Relaxed surfaces of KAl7Si2F30 (C2/c)

Miller indices refer to the conventional cell with roughly a = 8.8 Å, b = 4.8 Å, c = 41.9 Å, beta = 89.7°. A slab's termination, or an adsorbate's site, needn't be the most stable one. Unless it was free, the lattice is the bulk crystal's, which may come from another functional.

A (021) slab (70 Al, 300 F, 10 K and 20 Si atoms), relaxed in r2SCAN with the first 198 atoms held:
400
Lattice="8.7591 0 0 -4.5774 41.7688 0 0 0 30.02" pbc="T T F"
F 3.976 8.309 11.975
Al 2.855 1.441 12.086
F -1.194 26.94 12.088
F -2.961 36.187 12.119
Al 5.711 3.442 12.203
K -0.049 9.872 12.184
F 4.684 11.448 12.157
F 3.389 20.948 12.227
F 3.418 27.671 12.244
Al -0.189 5.446 12.31
F -0.732 21.679 12.27
Si 2.643 7.475 12.37
F 1.517 15.284 12.448
F 2.754 40.186 12.364
F 0.342 24.954 12.458
F 4.977 25.673 12.499
F 0.897 34.558 12.528
F 4.283 2.415 12.593
Si 6.018 12.231 12.646
F -2.733 28.733 12.601
F 5.044 33.814 12.599
F -1.527 19.284 12.666
F 1.305 6.365 12.832
Al 0.09 14.254 12.82
F 1.992 29.515 12.805
F 2.436 32.718 12.832
F 1.961 37.791 12.76
F -2.162 38.518 12.804
Al 2.949 16.257 12.944
F 4.184 23.282 12.9
F -2.288 31.918 12.944
F 3.488 0.019 12.992
F 8.126 0.75 13.034
Al 5.805 18.258 13.059
F 1.206 27.233 13.118
F 3.485 35.769 13.083
F -0.638 36.488 13.125
F 0.44 4.026 13.226
F -1.404 13.281 13.233
Al -0.099 20.257 13.175
F 5.076 4.744 13.267
Al 2.756 22.256 13.292
F 0.435 39.763 13.317
F 2.091 8.596 13.407
Al 5.612 24.256 13.406
F -3.686 40.494 13.359
F 1.964 1.996 13.547
F 6.125 7.795 13.519
F 6.57 10.999 13.546
F 4.377 17.232 13.451
Al -0.288 26.26 13.531
F -1.503 34.149 13.518
F 6.6 2.722 13.591
F 2.535 11.781 13.749
F 1.329 21.23 13.684
Si 2.544 28.282 13.705
F 7.664 5.956 13.822
F 3.517 6.699 13.751
F 4.278 38.098 13.758
F 3.584 14.84 13.852
F -0.539 15.559 13.893
F -1.715 25.229 13.903
F 5.807 0.328 13.987
Si -2.84 33.039 13.98
Al -0.009 35.068 14.041
F 5.143 12.843 14.107
F 0.534 18.834 14.081
F 5.172 19.565 14.123
Al 2.85 37.072 14.148
F 2.764 4.326 14.232
F 3.877 29.065 14.194
K -0.148 30.642 14.166
F 0.996 13.573 14.263
F 6.245 22.836 14.314
Al -3.053 39.072 14.265
F -0.403 8.17 14.385
F 2.06 16.812 14.406
F 6.696 17.538 14.447
F 2.121 23.562 14.354
F 4.585 32.204 14.375
Al -0.198 41.071 14.38
Al 7.235 1.302 14.495
F 3.185 26.801 14.497
F 1.418 36.048 14.529
Al 1.331 3.302 14.612
K 4.33 9.732 14.594
F 0.305 11.309 14.567
F -0.99 20.809 14.637
Al 4.191 5.306 14.72
F 3.648 21.539 14.68
F -0.961 27.531 14.653
Si 7.022 7.335 14.78
F -1.626 40.046 14.774
F 5.897 15.145 14.858
F 4.721 24.815 14.867
F 0.597 25.534 14.909
F -3.482 34.418 14.938
F -0.097 2.276 15.003
F 1.647 28.593 15.011
F 0.665 33.675 15.009
Si 1.638 12.092 15.055
F 2.853 19.144 15.076
F 5.685 6.225 15.242
Al 4.47 14.114 15.23
F -2.388 29.375 15.215
F -1.943 32.579 15.242
F -2.418 37.652 15.17
F 2.217 38.378 15.213
F -0.196 23.142 15.31
F 3.747 0.611 15.443
Al -1.43 16.118 15.354
F 2.091 31.778 15.354
F 3.29 41.649 15.402
Al 1.425 18.118 15.469
F 5.586 27.093 15.528
F -0.894 35.63 15.493
F 3.741 36.348 15.535
F 4.82 3.886 15.635
F 2.975 13.141 15.642
Al 4.281 20.117 15.585
F 0.696 4.605 15.677
Al -1.623 22.116 15.701
F -3.944 39.624 15.727
F 6.47 8.456 15.816
Al 1.232 24.117 15.816
F 0.693 40.354 15.769
F 1.745 7.656 15.928
F -0.002 17.092 15.86
Al 4.092 26.12 15.941
F 2.876 34.009 15.928
F 6.344 1.856 15.957
F 2.22 2.583 16
F 2.19 10.859 15.956
F 5.708 21.09 16.094
Si -1.836 28.143 16.115
F 3.284 5.816 16.232
F 7.897 6.56 16.161
F 6.915 11.641 16.159
F -0.101 37.959 16.167
F -0.795 14.701 16.262
F 3.84 15.42 16.303
F 2.665 25.09 16.312
F 1.428 0.188 16.397
Si 1.539 32.899 16.39
F 0.763 12.703 16.517
F 4.914 18.695 16.49
F 0.792 19.426 16.533
Al 4.371 34.928 16.45
F 7.143 4.187 16.641
F -0.502 28.925 16.603
K 4.231 30.502 16.576
Al -1.529 36.932 16.558
F 5.376 13.434 16.673
F 1.865 22.696 16.723
Al 1.327 38.933 16.675
F 3.976 8.03 16.795
F 6.44 16.672 16.816
F -2.258 23.423 16.764
F 0.206 32.065 16.785
Al 4.182 40.932 16.79
Al 2.855 1.162 16.905
F 2.316 17.399 16.856
F -1.194 26.661 16.907
F -2.961 35.909 16.939
Al 5.711 3.163 17.022
K -0.049 9.593 17.004
F 4.684 11.17 16.976
F 3.389 20.669 17.047
Al -0.189 5.167 17.129
F -0.732 21.4 17.09
F 3.418 27.392 17.063
Si 2.643 7.196 17.19
F 2.754 39.907 17.183
F 1.517 15.005 17.267
F 0.342 24.675 17.277
F 4.977 25.394 17.318
F 0.897 34.279 17.348
F 4.283 2.136 17.412
F -2.733 28.454 17.421
F 5.044 33.535 17.419
Si 6.018 11.952 17.465
F -1.527 19.005 17.486
Al 0.09 13.975 17.639
F 1.992 29.236 17.624
F 1.961 37.512 17.579
F -2.162 38.239 17.623
F 1.305 6.086 17.652
F 4.184 23.003 17.719
F 2.436 32.439 17.651
Al 2.949 15.978 17.764
F -2.288 31.639 17.763
F -1.089 41.509 17.811
F 8.126 0.471 17.853
Al 5.805 17.979 17.879
F 3.485 35.49 17.903
F -0.638 36.209 17.945
Al -0.099 19.978 17.995
F -1.404 13.002 18.052
F 4.99 33.963 7.908
F -0.342 35.32 7.911
F 2.751 36.785 7.875
F -2.989 40.281 8.138
F -2.506 31.921 8.187
F 7.271 2.338 8.26
F -0.018 40.315 8.345
F 4.323 6.086 8.424
F 1.507 2.647 8.502
F 5.993 8.255 8.755
F 2.473 12.125 8.791
F 4.381 38.391 9.008
Si -3.078 33.163 9.061
F 5.796 0.586 9.249
F 7.362 6.234 9.2
F 1.375 17.776 9.167
F 4.993 13.238 9.323
F -1.596 17.445 9.321
F -1.685 21.683 9.429
K -0.22 31.074 9.38
Al 2.953 37.444 9.368
Al 0.134 35.406 9.456
Al -2.993 39.449 9.549
F 2.723 4.622 9.554
F -0.403 8.406 9.551
K 4.633 10.492 9.597
F 1.036 13.915 9.625
F 4.141 21.449 9.556
F -1.6 33.539 9.59
Al 7.238 1.625 9.732
F 0.186 11.637 9.703
F 1.332 25.184 9.705
Al -0.149 41.311 9.658
F 4.154 26.538 9.831
Al 1.349 3.557 9.868
Si 6.979 7.646 9.883
F 1.397 36.462 9.874
Al 4.206 5.615 9.99
F 4.794 32.274 10.033
Si 1.526 12.439 10.06
F 5.855 15.44 10.098
F -2.22 27.6 10.13
F 0.786 33.951 10.127
F -3.575 34.593 10.176
F 2.848 19.403 10.332
F -2.318 37.945 10.277
F 2.211 38.718 10.324
F -1.614 40.343 10.25
F -0.125 2.544 10.388
F 7.926 0.141 10.497
F 3.691 0.893 10.547
Al 4.54 14.279 10.541
F -0.309 23.407 10.54
F 2.132 32.062 10.519
F 5.523 6.6 10.625
Al -1.473 16.412 10.601
F -2.283 29.911 10.612
F -0.984 35.905 10.645
Al 1.399 18.341 10.706
F 3.772 36.578 10.663
F 4.879 4.127 10.754
F 0.623 4.857 10.803
Al 4.242 20.384 10.817
F 3.018 13.505 10.862
Al -1.707 22.3 10.95
F -3.991 39.911 10.917
F 6.528 8.741 11.024
F 2.158 11.258 10.999
F 0.745 40.627 11.008
F 6.29 2.11 11.138
F 1.766 7.932 11.1
Al 1.109 24.261 11.055
F 2.865 34.29 11.13
F 2.241 2.83 11.215
F 0 17.349 11.242
F 6.865 11.931 11.314
Si -1.784 28.512 11.336
F -0.792 15.003 11.398
F 3.83 15.732 11.443
Al 3.821 26.234 11.38
F -0.274 29.028 11.433
F -0.073 38.205 11.359
F 3.236 6.068 11.464
F 7.932 6.841 11.502
F 5.694 21.308 11.501
F 1.433 0.451 11.596
F 4.977 18.957 11.571
F 0.723 19.738 11.626
Si 1.582 33.19 11.581
Al 4.388 35.201 11.659
F 0.686 12.95 11.829
F 1.866 22.859 11.786
F -2.381 23.723 11.828
F 2.624 25.131 11.762
F 0.197 32.374 11.85
Al -1.536 37.247 11.765
F 7.147 4.413 11.862
Al 1.341 39.215 11.877
F 5.419 13.756 11.991
F 6.397 16.966 12.021
F 2.351 17.679 12.032
Al 4.176 41.246 11.969
K 4.218 30.799 12.163
F 1.153 27 17.97
F 0.441 3.766 18.081
F 5.158 4.474 18.126
Al 2.756 22 18.134
Al 5.61 24.033 18.249
F -1.345 33.773 18.209
F 0.502 39.458 18.214
F 2.1 8.315 18.255
F 4.405 16.897 18.262
F -3.758 40.231 18.259
F 1.997 1.658 18.449
F 6.554 10.713 18.391
F 4.316 37.768 18.413
F 6.493 2.437 18.508
F 1.327 20.936 18.48
Al -0.271 26.047 18.451
F 5.809 0.01 18.59
F 7.755 5.721 18.614
F 3.424 6.437 18.603
F 3.489 14.527 18.712
F -1.699 24.911 18.677
Si 2.549 28.085 18.671
F -0.528 15.246 18.76
Al -0.043 34.77 18.836
F 2.809 3.932 18.913
F 0.482 18.542 18.904
F 5.197 19.272 18.892
Si -2.788 32.719 18.925
Al 2.829 36.781 18.923
F -0.584 8.01 18.989
F 5.23 12.54 18.952
F 0.903 13.223 19.037
F 3.895 28.919 18.988
F 2.138 23.303 19.138
Al -3.083 38.757 19.051
F 5.755 6.769 19.165
F 0.39 10.919 19.219
F 6.132 22.59 19.225
K -0.678 29.812 19.229
F 4.624 31.899 19.24
Al -0.221 40.791 19.153
Al 7.177 0.951 19.255
Al 4.068 5.007 19.329
F 2.863 12.01 19.335
F 2.166 16.523 19.313
F 3.057 26.693 19.348
F 1.486 35.681 19.257
Al 1.254 2.946 19.403
F 6.674 17.304 19.356
F -0.967 27.226 19.44
K 4.319 9.488 19.489
F -0.959 20.492 19.51
F -1.605 39.738 19.496
F 5.865 15 19.552
F 2.832 18.929 19.607
F 3.607 21.254 19.561
F -0.173 1.989 19.748
F 4.701 24.638 19.68
F -3.189 34.094 19.678
Si 7.184 7.108 19.832
Al 4.612 13.897 19.831
F 0.562 25.168 19.828
F 1.582 28.546 19.889
F -0.305 22.876 19.966
F -1.783 32.111 20.043
Si 1.468 11.706 20.074
Al -1.335 15.935 20.163
Al 1.487 17.93 20.213
Al 4.294 19.81 20.317
F 2.646 37.702 20.277
F -0.313 34.513 20.431
Al -1.665 21.826 20.502
F -0.353 41.708 20.517
F 0.091 16.827 20.624
Al 1.185 23.687 20.621
F -3.181 38.144 20.564
F 7.186 0.158 20.688
F 6.564 8.306 20.72
F 2.072 10.409 20.835
F 5.697 20.741 20.85
F 1.443 3.588 20.902
F 4.521 5.057 20.881
F 7.755 6.186 20.954
F 1.006 12.542 21.309
F 4.103 13.546 21.326
F -1.969 24.73 21.287
F 2.539 24.707 21.277
Al 4.259 24.642 21.369
F 4.436 18.634 21.475
F 1.644 22.315 21.462
F -1.546 15.108 21.568
F 1.535 18.519 21.74
F 4.678 23.098 21.791
F -1.35 22.122 22.097
F 0.247 24.409 22.295
F 4.777 25.866 22.339
Si -1.187 25.069 22.599
F -0.955 26.587 22.767
F -1.767 24.429 23.877

A (011) slab (70 Al, 300 F, 10 K and 20 Si atoms), relaxed in r2SCAN with the first 196 atoms held:
400
Lattice="8.7591 0 0 -0.1978 41.9775 0 0 0 29.7731" pbc="T T F"
F 2.853 18.936 11.925
Al 7.329 15.899 12.029
F 7.798 27.334 11.984
Al 2.85 36.888 12.028
F 1.745 7.418 12.116
F 6.47 8.223 12.05
F 2.975 12.911 12.146
F 0.597 25.325 12.124
F 1.23 41.913 12.155
F 3.284 5.564 12.314
F 7.897 6.31 12.286
F 2.19 10.614 12.327
Al 1.425 17.889 12.258
F 1.418 35.844 12.349
Al 5.706 38.878 12.259
F 8.563 22.914 12.388
F 1.647 28.373 12.402
Al 4.281 19.878 12.489
Al 8.561 40.867 12.489
F 7.143 3.913 12.629
F 6.915 11.384 12.575
F -0.002 16.843 12.59
Al 2.855 0.879 12.719
Al 7.136 21.868 12.72
F 6.371 29.143 12.65
F 0.665 33.447 12.692
F 5.277 34.193 12.664
F 5.586 26.846 12.832
F 7.133 39.821 12.823
F 7.964 14.432 12.853
F 3.84 15.147 12.936
Al 1.232 23.858 12.949
F 2.091 31.534 12.927
F 6.816 32.339 12.861
Al 5.711 2.869 12.95
F 3.976 7.742 13.003
F 0.763 12.423 12.993
F 5.708 20.82 13.053
F 6.341 37.408 13.081
Al 8.57 4.864 13.172
F 5.376 13.143 13.191
Al 4.092 25.851 13.188
F 2.217 38.13 13.166
F 4.283 1.822 13.281
Si 2.643 6.886 13.349
K 8.71 9.29 13.301
F 4.914 18.407 13.311
F 7.865 35.37 13.287
F 4.684 10.866 13.364
F 0.792 19.134 13.396
F 3.741 36.086 13.371
F 6.44 16.368 13.52
F 2.665 24.801 13.5
Si 6.923 27.86 13.478
F 3.29 41.385 13.542
F 8.126 0.135 13.625
F 2.316 17.091 13.602
F 2.876 33.728 13.629
F 1.305 5.752 13.747
F 4.815 39.345 13.75
F 1.865 22.388 13.773
F 0.693 40.072 13.834
Si 6.018 11.619 13.897
F 1.517 14.678 13.875
F 6.501 23.111 13.855
F 0.44 3.394 14.005
F 3.389 20.346 13.98
F 8.257 28.614 14.011
Si 1.539 32.593 14.026
F 5.076 4.109 14.088
F 8.027 21.073 14.065
K 4.231 30.189 14.074
F -0.101 37.657 14.094
F 1.964 1.349 14.209
Al 0.09 13.628 14.187
F 7.565 26.336 14.184
Al 4.371 34.615 14.203
F 6.6 2.071 14.295
F 7.232 18.659 14.323
F 2.091 7.946 14.448
Al 2.949 15.621 14.426
F 0.342 24.332 14.44
F 3.418 27.056 14.382
F 0.206 31.738 14.373
Al 7.23 36.61 14.425
F 6.125 7.14 14.514
F 7.355 12.633 14.543
F 4.977 25.047 14.522
F 5.61 41.636 14.553
F 7.664 5.286 14.711
F 3.517 6.033 14.683
F 6.57 10.337 14.725
Al 5.805 17.612 14.656
F 5.798 35.566 14.747
Al 1.327 38.6 14.657
F 4.184 22.637 14.785
F 6.026 28.096 14.8
Al 8.66 19.601 14.887
Al 4.182 40.59 14.887
F 2.764 3.636 15.027
F 2.535 11.106 14.973
F 4.377 16.565 14.988
F 1.992 28.865 15.048
Al 7.235 0.601 15.116
Al 2.756 21.59 15.117
F 5.044 33.169 15.09
F 0.897 33.916 15.062
F 1.206 26.569 15.23
F 2.754 39.544 15.22
Al 1.331 2.592 15.348
F 3.584 14.154 15.251
F 8.22 14.87 15.333
Al 5.612 23.581 15.347
F 6.471 31.256 15.325
F 2.436 32.062 15.259
F 8.356 7.464 15.4
F 5.143 12.145 15.391
F 1.329 20.543 15.451
F 1.961 37.131 15.479
Al 4.191 4.587 15.57
F 0.996 12.866 15.589
Al 8.471 25.573 15.586
F 6.597 37.853 15.564
F 8.662 1.544 15.679
Si 7.022 6.609 15.747
K 4.33 9.012 15.699
F 0.534 18.129 15.709
F 3.485 35.093 15.685
F 0.305 10.588 15.762
F 5.172 18.856 15.793
F 8.121 35.808 15.768
F 2.06 16.091 15.918
F 7.044 24.524 15.898
Si 2.544 27.583 15.876
F 7.67 41.107 15.939
F 6.696 16.814 16
F 7.256 33.45 16.027
F 3.549 41.835 16.023
F 5.685 5.474 16.144
F 0.435 39.067 16.148
F 6.245 22.11 16.171
F 5.073 39.794 16.231
Si 1.638 11.342 16.295
F 5.897 14.401 16.273
F 2.121 22.833 16.253
F 4.82 3.116 16.403
F 7.769 20.068 16.378
F 3.877 28.336 16.409
Si 5.919 32.315 16.424
F 0.696 3.831 16.486
F 3.648 20.795 16.462
K 8.611 29.912 16.472
F 4.278 37.38 16.492
F 6.344 1.071 16.607
Al 4.47 13.351 16.585
F 3.185 26.058 16.582
Al -0.009 34.338 16.601
F 2.22 1.794 16.692
F 2.853 18.381 16.72
F 6.47 7.668 16.846
Al 7.329 15.343 16.824
F 4.721 24.054 16.837
F 7.798 26.779 16.78
F 4.585 31.46 16.771
Al 2.85 36.332 16.823
F 1.745 6.863 16.912
F 2.975 12.355 16.941
F 0.597 24.77 16.92
F 1.23 41.358 16.95
F 3.284 5.009 17.109
F 7.897 5.755 17.081
F 2.19 10.059 17.123
Al 1.425 17.334 17.054
F 1.418 35.288 17.144
Al 5.706 38.323 17.054
F 8.563 22.359 17.183
F 1.647 27.818 17.198
Al 4.281 19.323 17.284
Al 8.561 40.312 17.284
F 7.143 3.358 17.424
F 6.915 10.828 17.371
F -0.002 16.287 17.386
F 6.371 28.587 17.446
Al 2.855 0.324 17.514
Al 7.136 21.312 17.515
F 0.665 32.891 17.488
F 5.277 33.638 17.459
F 7.964 13.877 17.649
F 5.586 26.291 17.628
F 7.133 39.266 17.618
Al 5.711 2.314 17.746
Al 1.232 23.303 17.744
F 2.091 30.978 17.723
F 6.816 31.784 17.657
F 0.763 11.868 17.789
F 5.708 20.265 17.848
F 7.031 12.134 7.251
F 0.603 33.892 8.015
F 1.845 31.818 8.148
F 4.043 35.202 8.081
F 7.131 36.657 8.149
F 7.802 14.946 8.192
F 0.801 12.94 8.35
F 5.134 13.412 8.275
F 5.567 17.951 8.279
Si 6.257 12.379 8.581
F 1.441 40.082 8.556
F 2.709 17.541 8.69
F 2.559 21.571 8.825
F 4.379 40.168 8.83
F 7.47 1.77 8.856
F 5.728 10.954 8.986
F 1.605 15.307 9.066
F 8.428 21.44 9.147
Si 1.29 33.004 9.101
Al 0.172 14.224 9.204
F 4.974 4.426 9.269
F 5.78 24.969 9.297
K 4.14 30.887 9.26
F 1.597 2.006 9.371
F -0.008 38.217 9.366
F 8.572 26.339 9.542
F 7.27 19.207 9.587
Al 4.521 35.202 9.626
F 5.955 7.858 9.743
F 7.321 12.901 9.655
Al 2.93 16.259 9.719
F 2.77 33.332 9.654
Al 7.328 37.249 9.669
F 5.766 0.212 9.833
Al 5.797 18.141 9.888
F 2.274 27.403 9.874
F 4.068 23.149 9.994
F 0.397 32.069 10.023
Al 1.394 39.229 9.951
F 3.623 6.631 10.082
F 8.164 7.097 10.132
F 2.555 11.582 10.145
F 5.77 36.242 10.121
F 2.557 4.207 10.207
Al 8.608 20.169 10.197
F 5.165 33.714 10.226
Al 4.212 41.11 10.179
F 0.808 34.369 10.32
Al 7.233 1.167 10.357
F 3.637 14.764 10.364
F 4.457 17.062 10.383
Al 2.653 22.039 10.391
Al 4.102 5.078 10.536
K 3.84 9.314 10.492
F 2.031 29.678 10.475
F 6.506 31.807 10.519
Al 1.331 3.039 10.639
F 8.259 15.341 10.602
Al 5.463 23.987 10.584
F 2.067 37.687 10.594
F 5.08 12.64 10.721
F 6.584 38.471 10.693
F 2.752 40.105 10.712
F 1.029 13.388 10.831
F 0.593 18.693 10.839
F 3.397 35.618 10.845
Si 6.8 7.174 10.906
F 5.126 19.454 10.934
F 8.144 36.319 10.921
F 0.301 11.089 11.006
F 1.318 21.02 10.954
F 8.574 2.121 11.101
F 6.777 17.371 11.145
Al 8.175 25.927 11.051
Si 2.614 28.279 11.136
F 7.718 41.64 11.073
F 3.683 0.424 11.159
F 5.873 5.877 11.166
F 2.044 16.649 11.188
F 6.231 22.581 11.276
F 4.089 28.889 11.263
F 7.242 34.002 11.25
F 0.396 39.618 11.349
Si 1.638 11.903 11.428
F 2.011 23.424 11.355
F 6.94 24.863 11.429
F 5.889 14.99 11.508
F 5.115 40.343 11.488
F 0.616 4.353 11.64
F 7.712 20.6 11.647
F 3.683 21.362 11.648
Si 5.957 32.876 11.638
F 4.762 3.672 11.666
Al 4.474 13.862 11.707
F 4.303 37.889 11.692
F 6.283 1.632 11.779
Al 0.005 34.885 11.828
F 4.584 24.662 11.944
F 3.258 26.765 11.867
F 4.572 32.053 11.867
F 2.236 2.35 11.98
K 8.593 30.455 12.046
K -0.032 8.747 17.727
F 3.977 14.54 17.829
F 6.325 36.852 17.793
Al 8.557 4.317 17.945
F 3.989 7.149 17.906
F 5.303 12.437 17.906
F 2.279 37.57 17.994
F 4.258 1.313 18.081
Si 2.604 6.325 18.136
F 4.878 17.84 18.125
F 0.849 18.602 18.126
Al 4.087 25.34 18.066
F 7.945 34.849 18.133
F 3.799 35.529 18.107
F 1.622 14.339 18.344
F 2.672 24.212 18.265
Si 6.924 27.298 18.346
F 3.249 40.836 18.285
F 6.551 15.778 18.418
F 7.967 41.562 18.424
F 1.32 5.2 18.523
F 4.472 10.313 18.51
F 2.331 16.621 18.498
Si 5.948 10.923 18.637
F 1.784 21.831 18.628
F 6.518 22.553 18.585
F 2.688 33.324 18.608
F 4.878 38.777 18.614
Al 0.387 13.275 18.722
F -0.013 37.081 18.673
F 0.645 39.539 18.7
F 7.244 18.182 18.819
F 3.436 19.748 18.84
F 8.26 28.112 18.767
F 0.418 2.883 18.852
F 5.164 3.584 18.928
F 7.968 20.508 18.934
F 7.532 25.813 18.942
Si 1.761 32.028 18.868
F 1.977 0.731 19.08
F 3.481 26.562 19.053
Al 7.23 36.163 19.134
F 5.611 41.075 19.061
F 6.494 1.515 19.179
Al 3.098 15.214 19.189
F 0.302 23.861 19.171
Al 4.459 34.123 19.237
F 2.055 7.394 19.254
F 6.53 9.524 19.298
K 4.721 29.888 19.281
Al 5.908 17.163 19.382
F 4.105 22.14 19.391
F 4.925 24.437 19.41
Al 1.328 38.035 19.417
F 7.754 4.832 19.453
F 3.396 5.487 19.547
Al -0.047 19.033 19.576
F 6.006 27.62 19.628
F 0.398 32.104 19.641
F 6.004 34.995 19.566
Al 4.151 40.069 19.594
F 2.792 2.96 19.652
F 4.938 32.571 19.692
F 8.164 7.133 19.75
F 4.493 16.052 19.779
Al 6.969 41.95 19.822
F 6.287 11.799 19.899
Al 2.764 21.06 19.885
F 2.795 38.99 19.94
F 2.606 31.344 20.03
Al 1.233 1.953 20.104
Al 4.04 3.999 20.147
F 5.791 5.87 20.119
Al 5.631 22.942 20.054
F 1.24 26.301 20.118
F -0.01 12.863 20.231
F 1.292 19.994 20.186
F 8.569 0.985 20.407
F 6.965 37.195 20.402
K 4.421 8.315 20.513
F 2.781 14.233 20.476
F 3.588 34.775 20.504
F 0.133 17.761 20.626
Al 8.389 24.978 20.569
Si 7.271 6.198 20.672
F 6.956 23.895 20.707
F 2.833 28.248 20.787
F 6.002 17.631 20.948
F 1.091 37.432 20.917
F 3.985 41.011 20.943
F 5.852 21.661 21.083
Si 2.304 26.823 21.192
F 6.922 41.097 21.218
F 7.76 26.262 21.423
F 2.994 21.25 21.494
F 3.427 25.79 21.498
F 1.43 2.545 21.625
F 6.716 7.384 21.625
F 0.759 24.255 21.581
F 4.519 4 21.692
F 7.959 5.31 21.759
F 1.53 27.067 22.522
